Relaxed structures from a DFT study of an O vacancy near the interface of amorphous Al2O3 on amorphous InGaZn4O7

They can include metastable forms and reference structures, such as a clean host or a free molecule. Learned potentials proposed many of the starting structures, and made any amorphous part.

A periodic cell (Al52Ga11In11O154Zn44, charge +2), relaxed in r2SCAN:
272
Lattice="11 0 0 0 11 0 0 0 25.5228" pbc="T T T"
O 2.205 0.47 0.078
Zn 0.523 1.376 0.237
Al 3.635 1.518 0.179
O 8.503 7.706 0.155
Zn 2.265 7.025 0.373
Al 10.817 4.576 0.472
Zn 10.494 7.884 0.489
Zn 5.03 8.629 0.477
Ga 6.627 0.527 0.59
O 7.036 9.774 0.706
In 7.569 5.708 0.781
O 3.158 8.914 0.814
O 3.144 5.641 1.328
Zn 8.615 2.34 1.435
O 6.01 7.225 1.444
O 10.406 1.577 1.85
O 4.017 1.989 1.827
O 0.92 7.562 2.094
O 6.887 1.345 2.218
O 7.659 3.916 2.183
O 10.976 4.48 2.23
In 7.777 8.388 2.16
Zn 4.517 6.486 2.444
O 8.666 6.49 2.515
Zn 1.536 5.672 2.579
In 5.713 3.08 2.682
Zn 2.382 8.896 2.689
Zn 10.744 10.887 2.808
O 9.591 9.302 2.968
O 1.694 10.686 3.048
Ga 3.071 0.95 3.131
Zn 0.364 2.759 3.221
O 4.873 4.852 3.433
Zn 10.598 7.674 3.583
O 3.821 7.883 3.641
In 8.951 4.798 3.709
O 7.009 9.457 3.732
Zn 6.389 0.377 3.836
O 4.461 10.934 3.769
O 2.173 2.42 3.865
O 1.987 5.463 4.474
Zn 5.267 8.902 4.511
O 5.311 2.429 4.646
Ga 8.731 9.975 4.641
O 10.214 3.359 4.743
O 10.328 0.152 4.79
In 3.383 3.824 4.849
O 0.99 8.371 4.867
Zn 5.732 5.769 4.95
O 9.962 6.306 5.018
Zn 2.653 7.279 5.119
O 7.707 0.396 5.344
O 7.564 4.995 5.322
Zn 1.077 10.336 5.281
O 6.408 7.395 5.63
Zn 4.446 0.652 5.667
In 0.39 4.84 5.765
Zn 9.479 1.571 5.91
O 8.998 8.636 5.864
Ga 8.179 6.868 5.972
O 2.576 0.32 6.115
O 4.67 4.684 6.197
O 5.058 9.795 6.222
In 6.485 3.262 6.289
O 1.884 3.594 6.651
In 10.831 7.977 6.658
O 3.354 7.718 6.84
Zn 6.708 10.772 6.929
Zn 1.593 1.641 7.014
O 8.258 2.457 7.138
O 5.542 1.432 7.162
Zn 5.455 8.178 7.306
Zn 3.014 9.644 7.303
O 0.633 6.173 7.426
O 0.899 9.585 7.358
O 10.778 1.496 7.56
O 8.801 6.866 7.768
Zn 4.73 5.101 8.082
Zn 2.434 6.794 8.22
O 6.284 4 8.302
O 6.798 9.527 8.394
Zn 9.749 2.86 8.521
Ga 2.019 3.83 8.524
Zn 4.282 1.166 8.604
O 5.646 6.74 8.568
Zn 0.129 10.85 8.596
Zn 7.019 2.264 8.79
O 2.622 2.119 8.889
Zn 7.342 5.602 8.896
Zn 10.273 5.708 8.939
O 3.915 10.28 8.922
O 3.135 5.117 9.167
In 8.396 8.48 9.224
O 8.835 4.442 9.334
O 0.431 3.993 9.39
O 9.604 10.123 9.629
O 2.36 7.729 9.832
O 5.73 1.329 9.977
O 8.606 2.006 10.038
Zn 5.721 10.184 10.046
O 10.436 7.142 10.234
O 1.211 10.963 10.225
Zn 5.564 7.258 10.419
O 7.558 7.024 10.45
In 2.877 9.588 10.662
Ga 8.615 0.33 10.752
In 2.176 1.681 10.971
Ga 1.085 7.247 11.028
Ga 8.448 3.638 11.079
Zn 3.48 5.088 11.223
O 4.787 8.821 11.246
O 7.285 10.209 11.214
O 6.629 3.872 11.328
Ga 5.445 2.443 11.388
Zn 0.442 4.356 11.354
Zn 10.85 9.992 11.374
O 3.744 3.166 11.58
Zn 9.012 6.889 11.745
O 3.478 0.282 11.817
O 9.641 4.885 11.812
O 4.955 6.101 11.942
O 1.711 5.752 12.014
O 1.215 8.795 12.021
O 0.734 2.613 12.146
O 9.771 0.363 12.171
Zn 6.488 5.258 12.745
O 9.415 8.582 12.662
O 8.439 2.581 12.845
Zn 4.735 7.8 12.952
Zn 7.806 9.582 12.955
O 5.642 1.559 13.109
Ga 10.173 1.935 13.108
Al 4.12 0.504 13.408
O 8.028 6.158 13.574
Zn 0.042 8.549 13.647
Zn 9.698 5.206 13.751
O 3.018 7.5 13.848
Zn 4.263 3.253 13.938
Al 1.988 6.051 13.97
O 6.382 8.279 14.033
Ga 7.098 2.372 14.078
Zn 1.555 2.608 14.121
O 2.68 4.399 14.191
O 0.207 6.615 14.157
O 3.201 1.63 14.304
O 10.498 3.617 14.345
O 6.145 4.013 14.296
O 4.251 9.947 14.318
O 0.175 1.157 14.397
O 7.248 10.638 14.537
O 1.246 9.551 14.83
Al 7.625 7.279 14.889
Al 2.875 8.879 14.915
Al 5.849 9.706 15.127
Al 0.356 10.911 15.535
O 7.772 1.863 15.744
O 9.108 7.706 15.823
Al 8.171 0.166 15.923
O 4.331 5.687 15.93
O 1.794 6.023 15.947
Al 5.83 4.703 16
Al 0.115 6.688 15.98
O 9.709 10.329 15.986
O 4.536 3.227 16.145
Al 10.709 3.669 16.063
Al 2.924 4.426 16.069
O 1.464 3.213 16.215
O 6.898 6.282 16.16
O 10.059 5.327 16.459
O 5.298 0.134 16.561
O 3.185 8.386 16.578
O 6.528 8.889 16.557
O 0.932 0.461 17.021
O 7.292 4.081 17.003
Al 9.684 8.876 17.015
Al 4.775 1.762 17.083
O 0.297 8.13 17.073
O 9.816 2.758 17.218
Al 8.434 5.406 17.261
Al 3.458 6.502 17.317
Al 1.592 1.945 17.467
Al 7.917 2.456 17.53
O 7.757 0.047 17.695
Al 6.389 7.465 17.665
O 3.008 4.75 17.847
Al 1.879 8.626 17.783
Al 6.151 10.226 17.831
O 3.253 1.487 17.982
O 6.083 2.247 18.242
O 5.033 6.511 18.302
O 7.846 6.693 18.41
O 2.418 7.204 18.624
O 9.32 9.268 18.731
O 1.05 2.912 18.852
O 9.138 4.572 18.946
O 5.852 8.842 18.85
O 2.063 9.976 18.865
O 8.738 1.884 19.136
Al 10.148 3.047 19.067
Al 8.881 0.093 19.289
Al 3.142 0.308 19.301
Al 2.403 4.135 19.326
Al 5.671 3.17 19.677
O 4.83 10.891 19.673
Al 8.067 5.617 19.815
O 3.882 3.26 20.043
O 6.423 4.82 20.046
Al 5.133 6.117 20.016
O 1.163 5.222 20.117
Al 9.78 8.264 20.14
O 0.525 8.248 20.178
O 10.546 0.154 20.281
Al 1.971 6.956 20.32
Al 4.811 8.996 20.307
Al 1.039 10.001 20.45
O 7.62 10.795 20.569
O 3.557 5.803 20.665
O 2.196 0.45 20.789
O 9.019 6.742 20.771
O 10.567 2.982 20.93
O 3.114 8.589 20.946
O 5.712 7.473 20.966
Al 6.019 0.411 21.069
O 5.819 2.172 21.113
Al 0.654 4.254 21.47
Al 10.741 1.369 21.666
O 9.32 9.044 21.666
Al 4.155 2.818 21.818
O 5.311 9.814 21.868
O 2.325 3.725 22.119
O 1.793 6.744 22.149
Al 8.347 10.439 22.204
O 0.851 10.002 22.385
O 9.246 1.022 22.534
Al 3.377 5.575 22.479
Al 8.78 7.261 22.466
Al 2.281 0.378 22.565
O 4.882 4.345 22.617
O 3.94 1.211 22.655
Al 5.664 8.118 22.676
Al 2.788 8.269 22.72
O 6.749 0.425 22.933
O 10.811 4.843 22.943
O 1.046 1.639 22.998
O 7.976 5.659 22.975
O 4.21 7.16 23.108
O 7.359 8.049 23.102
O 7.789 3.305 23.252
Al 6.494 4.581 23.376
O 10.319 7.501 23.387
Al 10.544 9.316 23.481
O 3.148 10.009 23.544
Al 4.958 10.762 23.514
Al 7.939 1.607 23.57
Al 9.15 4.48 23.564
Al 0.805 6.432 23.669
Al 1.861 3.363 23.885
O 8.861 9.941 23.918
O 2.41 5.226 24.05
O 1.853 7.974 24.251
O 5.646 9.174 24.256
Al 7.59 8.944 24.673
O 3.342 2.938 24.776
O 5.048 0.621 25.148
O 6.008 4.902 25.057
Al 2.072 9.693 25.096
O 0.614 3.236 25.176
O 0.24 9.637 25.174
O 7.97 1.5 25.305
O 9.167 4.523 25.341
Zn 4.011 4.717 25.315
O 0.362 6.145 25.428

A periodic cell (Al52Ga11In11O154Zn44, charge +2), relaxed in r2SCAN:
272
Lattice="11 0 0 0 11 0 0 0 25.5228" pbc="T T T"
O 2.278 0.554 0.103
Al 3.703 1.565 0.236
Zn 4.4 4.665 0.219
Zn 2.506 7.02 0.172
O 8.793 7.812 0.272
Al 10.959 4.644 0.42
Zn 5.147 8.594 0.393
Ga 6.652 0.563 0.476
Zn 10.761 7.955 0.532
O 7.051 9.774 0.509
O 3.233 8.922 0.798
In 7.738 5.681 0.89
Zn 8.718 2.306 1.344
O 3.262 5.734 1.331
O 6.127 7.252 1.415
O 10.532 1.594 1.643
O 4.148 1.994 1.877
O 6.981 1.287 2.148
O 0.962 7.609 2.131
In 7.85 8.428 2.148
O 7.836 3.858 2.235
O 0.115 4.537 2.172
Zn 4.644 6.569 2.487
Zn 1.618 5.767 2.56
O 8.672 6.506 2.607
Zn 2.456 8.916 2.645
In 5.878 3.06 2.686
Zn 10.825 10.966 2.715
O 9.659 9.367 2.924
Ga 3.136 0.96 3.137
Zn 0.443 2.785 3.088
O 1.76 10.692 3.067
O 4.996 4.86 3.368
Zn 10.641 7.729 3.618
O 3.883 7.92 3.65
O 7.06 9.494 3.686
Zn 6.439 0.408 3.818
O 2.232 2.442 3.83
In 9.036 4.792 3.763
O 4.518 10.953 3.801
O 2.086 5.493 4.449
Zn 5.34 8.932 4.518
O 5.422 2.442 4.634
Ga 8.805 10.027 4.596
O 10.385 0.21 4.725
O 10.331 3.357 4.691
In 3.461 3.835 4.79
Zn 5.808 5.777 4.93
O 1.038 8.388 4.899
O 10.047 6.303 5.022
Zn 2.708 7.316 5.125
Zn 1.119 10.358 5.229
O 7.758 0.407 5.335
O 7.632 5.023 5.352
O 6.447 7.416 5.62
Zn 4.483 0.635 5.695
In 0.489 4.853 5.738
O 9.067 8.64 5.767
Zn 9.537 1.605 5.885
Ga 8.224 6.9 5.958
O 2.604 0.321 6.123
O 4.72 4.702 6.155
O 5.121 9.804 6.229
In 6.533 3.276 6.29
O 1.946 3.6 6.646
In 10.859 7.982 6.678
O 3.379 7.745 6.861
Zn 6.765 10.78 6.926
Zn 1.618 1.654 7.003
O 8.293 2.466 7.124
O 5.573 1.439 7.175
Zn 5.474 8.193 7.314
Zn 2.984 9.653 7.331
O 0.673 6.169 7.431
O 0.897 9.607 7.373
O 10.801 1.523 7.551
O 8.868 6.934 7.748
Zn 4.733 5.108 8.051
Zn 2.455 6.804 8.231
O 6.285 4.005 8.294
O 6.824 9.538 8.402
Zn 9.747 2.877 8.517
Ga 2.022 3.836 8.525
Zn 4.281 1.173 8.601
O 5.645 6.745 8.57
Zn 0.119 10.878 8.596
Zn 7 2.263 8.79
O 2.623 2.126 8.9
Zn 7.325 5.612 8.917
Zn 10.278 5.719 8.923
O 3.915 10.286 8.934
O 3.151 5.12 9.159
In 8.417 8.489 9.248
O 8.827 4.465 9.327
O 0.431 4.002 9.393
O 9.6 10.152 9.639
O 2.342 7.739 9.844
O 5.708 1.337 9.991
O 8.588 2.02 10.028
Zn 5.713 10.186 10.044
O 10.406 7.154 10.231
O 1.204 10.979 10.225
O 7.537 7.032 10.447
Zn 5.542 7.275 10.428
In 2.86 9.601 10.675
Ga 8.595 0.348 10.761
In 2.155 1.694 10.985
Ga 1.054 7.261 11.029
Ga 8.412 3.647 11.074
Zn 3.445 5.098 11.221
O 7.265 10.225 11.219
O 6.587 3.88 11.32
O 4.765 8.834 11.267
Ga 5.405 2.443 11.402
Zn 0.41 4.356 11.362
Zn 10.845 10.027 11.379
O 3.706 3.176 11.59
O 9.607 4.887 11.813
Zn 8.981 6.89 11.754
O 3.431 0.282 11.86
O 4.902 6.128 11.944
O 1.675 5.762 12.015
O 1.182 8.805 12.024
O 9.75 0.377 12.178
O 0.702 2.615 12.165
Zn 6.426 5.268 12.735
O 9.36 8.586 12.666
O 8.383 2.573 12.826
Zn 4.635 7.816 12.976
Zn 7.755 9.59 12.966
O 5.569 1.579 13.134
Ga 10.126 1.945 13.131
Al 4.049 0.483 13.464
O 7.967 6.154 13.565
Zn 10.993 8.554 13.641
Zn 9.639 5.206 13.755
Zn 4.21 3.246 13.946
O 2.953 7.497 13.925
Al 1.921 6.047 13.981
O 6.312 8.281 14.044
Ga 7.04 2.405 14.067
Zn 1.507 2.599 14.134
O 0.138 6.615 14.141
O 2.637 4.402 14.194
O 10.417 3.6 14.341
O 6.093 4.046 14.299
O 0.116 1.151 14.43
O 3.143 1.623 14.353
O 4.157 9.924 14.398
O 7.162 10.654 14.531
Al 7.554 7.271 14.874
O 1.164 9.527 14.865
Al 2.781 8.834 15.061
Al 5.787 9.702 15.136
Al 0.269 10.884 15.555
O 7.709 1.896 15.721
O 9.025 7.704 15.798
Al 8.079 0.193 15.916
O 1.685 5.966 15.942
Al 5.765 4.726 16.01
O 4.268 5.723 15.988
Al 0.033 6.676 15.967
O 9.604 10.331 15.983
O 4.48 3.264 16.124
Al 10.624 3.653 16.061
Al 2.852 4.45 16.072
O 1.385 3.199 16.211
O 6.823 6.311 16.177
O 9.967 5.313 16.422
O 5.209 0.185 16.582
O 6.467 8.945 16.585
O 2.991 8.301 16.732
O 7.238 4.102 17.019
Al 9.581 8.868 17
O 0.825 0.414 17.062
Al 4.708 1.818 17.08
O 0.174 8.077 17.096
O 9.737 2.749 17.234
Al 8.373 5.427 17.258
Al 1.492 1.907 17.433
Al 3.411 6.515 17.39
Al 7.83 2.448 17.532
O 7.649 0.188 17.696
Al 6.344 7.499 17.677
O 2.958 4.718 17.86
Al 6.049 10.3 17.878
O 3.177 1.583 17.992
Al 1.644 8.513 18.079
O 5.996 2.323 18.248
O 4.999 6.532 18.395
O 7.81 6.719 18.414
O 9.129 9.345 18.675
O 0.952 2.863 18.827
O 2.372 7.074 18.764
O 5.845 8.859 18.861
O 2.151 10.015 18.861
O 9.167 4.64 18.954
Al 10.079 3.07 19.082
O 8.633 1.961 19.187
Al 8.768 0.154 19.275
Al 3.173 0.357 19.276
Al 2.362 3.935 19.254
O 4.877 10.957 19.575
Al 5.674 3.225 19.713
Al 8.112 5.683 19.832
O 0.425 8.52 19.751
O 3.872 3.321 20.105
O 6.47 4.867 20.117
Al 5.244 6.197 20.103
Al 9.72 8.396 20.071
O 10.462 0.251 20.237
O 1.429 5.037 20.298
Al 4.879 9.027 20.339
Al 0.946 10.171 20.275
Al 2.223 6.713 20.451
O 7.581 10.782 20.581
O 2.17 0.57 20.739
O 9.009 6.864 20.778
O 10.555 3.024 20.959
O 3.773 5.891 21.005
O 5.839 7.574 21.032
O 3.26 8.512 20.954
Al 6.014 0.436 21.055
O 5.815 2.177 21.107
Al 0.748 4.129 21.616
Al 10.529 1.406 21.652
O 9.354 9.151 21.652
O 5.296 9.927 21.822
Al 4.159 2.801 21.856
O 1.5 7.048 21.993
O 0.922 9.761 22.138
O 2.25 3.359 22.344
Al 8.265 10.477 22.276
O 8.997 1.165 22.404
Al 2.24 0.57 22.509
Al 8.825 7.451 22.469
Al 2.315 8.641 22.454
O 3.912 1.267 22.699
Al 3.949 5.585 22.726
O 4.964 4.117 22.765
Al 5.79 8.113 22.769
O 10.842 4.964 22.926
O 6.686 0.454 22.989
O 0.671 1.215 23.057
O 8.047 5.946 23.144
O 7.781 3.563 23.199
O 7.483 8.459 23.182
O 5.333 6.474 23.37
Al 10.667 9.423 23.425
O 2.979 10.189 23.437
Al 7.764 1.833 23.455
Al 6.47 4.928 23.485
O 10.327 7.641 23.451
Al 4.855 10.759 23.469
Al 9.172 4.652 23.564
Al 0.821 6.55 23.561
O 2.601 5.441 23.875
O 9.12 10.167 23.941
Al 2.178 3.715 24.087
O 2.055 8.017 24.127
O 5.157 9.075 24.108
Al 8.068 9.053 24.771
O 3.531 3.115 25
O 5.025 0.589 25.137
O 0.793 3.346 25.095
O 0.42 9.68 25.095
Al 2.224 9.775 25.077
O 7.91 1.639 25.198
Zn 0.523 1.369 25.313
O 9.299 4.603 25.341
O 6.24 4.745 25.282
O 0.568 6.196 25.357

A periodic cell (Al52Ga11In11O154Zn44, charge +2), relaxed in r2SCAN:
272
Lattice="11 0 0 0 11 0 0 0 25.5228" pbc="T T T"
Zn 3.968 4.499 0.032
Al 3.68 1.434 0.12
O 9.027 4.283 0.15
O 8.595 7.654 0.238
Zn 0.627 1.438 0.36
Zn 2.239 6.96 0.351
Al 10.718 4.571 0.476
Zn 5.099 8.635 0.497
Ga 6.665 0.457 0.626
Zn 10.505 7.84 0.628
O 5.764 4.311 0.673
O 7.02 9.68 0.667
O 3.217 8.894 0.787
In 7.526 5.485 1.026
Zn 8.678 2.556 1.303
O 3.075 5.637 1.383
O 6.042 7.182 1.411
O 3.911 1.953 1.761
O 10.452 1.604 1.873
O 0.921 7.569 2.084
O 6.787 1.357 2.172
O 0.023 4.502 2.245
In 7.776 8.348 2.191
Zn 4.535 6.463 2.418
In 5.694 3.187 2.506
O 7.779 3.798 2.551
Zn 1.529 5.667 2.634
O 8.628 6.485 2.665
Zn 2.402 8.903 2.677
Zn 10.727 10.906 2.805
O 9.6 9.302 2.969
O 1.693 10.692 2.996
Ga 3.063 0.965 3.117
Zn 0.379 2.795 3.244
O 4.871 4.916 3.515
Zn 10.603 7.683 3.609
O 3.844 7.908 3.612
O 7.006 9.524 3.698
Zn 6.378 0.51 3.841
O 4.445 10.951 3.78
O 2.188 2.425 3.91
In 9 4.799 3.875
O 2.035 5.491 4.517
Zn 5.26 8.988 4.481
O 5.342 2.462 4.574
Ga 8.708 9.997 4.623
O 10.326 0.159 4.795
O 10.301 3.367 4.843
In 3.45 3.84 4.821
O 1.027 8.399 4.858
Zn 5.744 5.821 4.986
O 10.046 6.337 5.09
Zn 2.703 7.309 5.111
O 7.706 0.423 5.349
Zn 1.079 10.353 5.265
O 7.598 5.093 5.468
Zn 4.428 0.699 5.644
O 6.395 7.468 5.641
In 0.47 4.868 5.814
Zn 9.483 1.591 5.902
O 9.002 8.659 5.852
Ga 8.158 6.925 6.015
O 2.562 0.338 6.128
O 4.697 4.684 6.23
O 5.028 9.834 6.23
In 6.48 3.294 6.267
In 10.847 7.984 6.635
O 1.937 3.612 6.694
O 3.361 7.738 6.859
Zn 6.689 10.797 6.905
Zn 1.57 1.688 6.959
O 5.527 1.471 7.144
O 8.253 2.477 7.132
Zn 5.434 8.202 7.295
Zn 3.021 9.675 7.293
O 0.905 9.58 7.377
O 0.664 6.207 7.481
O 10.783 1.516 7.577
O 8.815 6.926 7.803
Zn 4.749 5.117 8.1
O 6.303 4.019 8.328
Zn 2.448 6.833 8.251
O 6.79 9.577 8.397
Zn 9.743 2.89 8.502
Zn 4.275 1.184 8.577
Ga 2.041 3.846 8.552
O 5.658 6.772 8.576
Zn 0.137 10.863 8.589
Zn 7.02 2.268 8.762
O 2.646 2.147 8.943
Zn 7.355 5.633 8.882
Zn 10.298 5.747 8.948
O 3.916 10.303 8.936
O 3.156 5.136 9.198
In 8.381 8.526 9.215
O 8.859 4.481 9.331
O 0.45 4.008 9.417
O 9.614 10.145 9.653
O 2.43 7.722 9.899
O 5.72 1.36 9.968
O 8.607 2.033 10.035
Zn 5.729 10.224 10.038
O 1.216 10.97 10.23
O 10.479 7.158 10.27
Zn 5.568 7.306 10.417
O 7.566 7.067 10.464
In 2.89 9.621 10.673
Ga 8.634 0.366 10.767
In 2.165 1.7 10.968
Ga 8.457 3.673 11.056
Ga 1.119 7.267 11.063
Zn 3.488 5.131 11.209
O 7.289 10.257 11.222
O 4.807 8.869 11.274
Ga 5.45 2.48 11.365
O 6.641 3.901 11.351
Zn 0.45 4.386 11.358
Zn 10.858 10.003 11.37
O 3.764 3.213 11.674
Zn 9.036 6.913 11.727
O 9.647 4.914 11.816
O 3.446 0.321 11.859
O 4.955 6.139 11.944
O 1.722 5.766 12.06
O 1.223 8.819 12.054
O 9.798 0.391 12.186
O 0.768 2.649 12.174
Zn 6.495 5.313 12.735
O 9.409 8.584 12.694
O 8.461 2.613 12.822
Zn 7.79 9.569 12.934
Zn 4.719 7.824 12.954
O 5.642 1.592 13.091
Ga 10.197 1.975 13.101
Al 4.138 0.529 13.426
O 8.027 6.163 13.605
Zn 9.704 5.24 13.748
Zn 0.043 8.563 13.662
Zn 4.236 3.31 13.847
O 3.015 7.502 13.885
Ga 7.083 2.451 14.009
Al 1.981 6.061 13.987
Zn 1.597 2.611 14.139
O 6.361 8.248 14.081
O 2.642 4.403 14.249
O 0.22 6.631 14.209
O 10.499 3.648 14.338
O 6.117 4.062 14.296
O 4.253 9.944 14.301
O 0.207 1.213 14.409
O 3.261 1.633 14.411
O 7.217 10.631 14.503
O 1.251 9.588 14.847
Al 7.63 7.271 14.921
Al 2.872 8.905 14.915
Al 5.847 9.688 15.129
Al 0.36 10.95 15.526
O 7.742 1.912 15.661
Al 8.187 0.23 15.807
O 9.123 7.715 15.831
O 9.695 10.357 15.87
Al 10.675 3.687 16.049
Al 5.809 4.707 16.013
O 4.322 5.703 15.951
O 1.799 6.046 16.033
Al 0.096 6.697 16.027
O 4.505 3.254 16.148
Al 2.929 4.417 16.107
O 6.928 6.282 16.229
O 1.424 3.238 16.293
O 5.268 0.071 16.513
O 10.018 5.333 16.481
O 3.169 8.43 16.588
O 6.613 8.915 16.578
Al 4.654 1.694 16.926
Al 9.693 8.947 16.938
O 0.805 0.474 17.075
O 7.228 4.056 17.076
O 0.285 8.177 17.095
O 9.769 2.738 17.175
Al 8.381 5.392 17.327
Al 3.402 6.551 17.282
Al 1.497 1.95 17.521
Al 7.815 2.385 17.49
O 7.785 0.216 17.614
Al 6.406 7.513 17.716
Al 1.873 8.686 17.799
Al 6.232 10.28 17.776
O 3.183 1.465 17.928
O 3.053 4.741 17.899
O 5.955 2.114 18.14
O 4.972 6.65 18.282
O 7.78 6.668 18.529
O 2.367 7.233 18.622
O 9.316 9.407 18.633
O 9.186 4.636 18.928
O 5.92 8.965 18.878
O 2.082 10.041 18.883
O 0.939 2.906 18.954
Al 10.075 3.091 18.956
O 8.669 1.999 19.156
Al 8.867 0.212 19.28
Al 3.142 0.382 19.343
Al 2.373 4.179 19.361
Al 5.414 3.063 19.48
O 4.78 10.97 19.819
Al 8.26 5.697 19.949
Al 5.063 6.086 19.933
O 3.704 3.031 20.032
O 6.112 4.633 19.987
Al 9.831 8.406 19.997
O 1.109 5.256 20.088
O 0.56 8.401 20.206
O 10.516 0.271 20.259
Al 1.987 7.001 20.329
Al 4.881 8.997 20.334
Al 1.001 10.133 20.414
O 7.592 10.981 20.539
O 3.505 5.71 20.609
O 9.339 6.861 20.687
O 2.148 0.504 20.821
O 5.765 7.378 20.899
O 3.199 8.534 20.957
Al 5.978 0.484 21.126
O 5.934 2.323 21.053
O 10.388 3.072 21.259
O 9.109 9.135 21.443
Al 0.704 4.33 21.482
O 8 4.981 21.55
Al 10.822 1.272 21.815
Al 3.961 2.797 21.831
Al 6.543 3.917 21.833
O 5.491 9.706 21.875
O 2.307 3.738 22.1
O 1.833 6.72 22.144
Al 8.305 10.527 22.16
Al 8.987 7.548 22.294
Al 9.246 4.053 22.407
O 0.677 10.275 22.426
O 4.049 1.127 22.515
O 4.878 4.237 22.48
Al 3.423 5.504 22.495
Al 2.329 0.377 22.608
Al 5.817 7.887 22.645
O 9.299 0.98 22.656
Al 2.912 8.178 22.735
O 10.738 4.99 22.829
O 6.76 0.463 22.918
O 1.157 1.718 23.028
O 7.795 3.204 23.033
O 4.29 7.048 23.071
O 7.482 7.483 23.176
O 10.432 7.679 23.272
O 3.2 9.943 23.475
Al 5.061 10.601 23.506
Al 0.764 6.463 23.642
Al 10.58 9.436 23.643
Al 7.956 1.6 23.657
O 8.78 9.77 23.803
Al 1.861 3.357 23.929
O 2.433 5.18 24.054
O 1.898 7.965 24.232
O 5.801 8.986 24.171
O 3.378 2.831 24.659
Al 7.631 8.716 24.691
O 5.071 0.464 25.117
Al 2.111 9.65 25.108
O 0.62 3.266 25.191
O 8.023 1.41 25.343
O 0.277 9.624 25.26
O 0.282 6.131 25.36
O 2.217 0.44 25.458
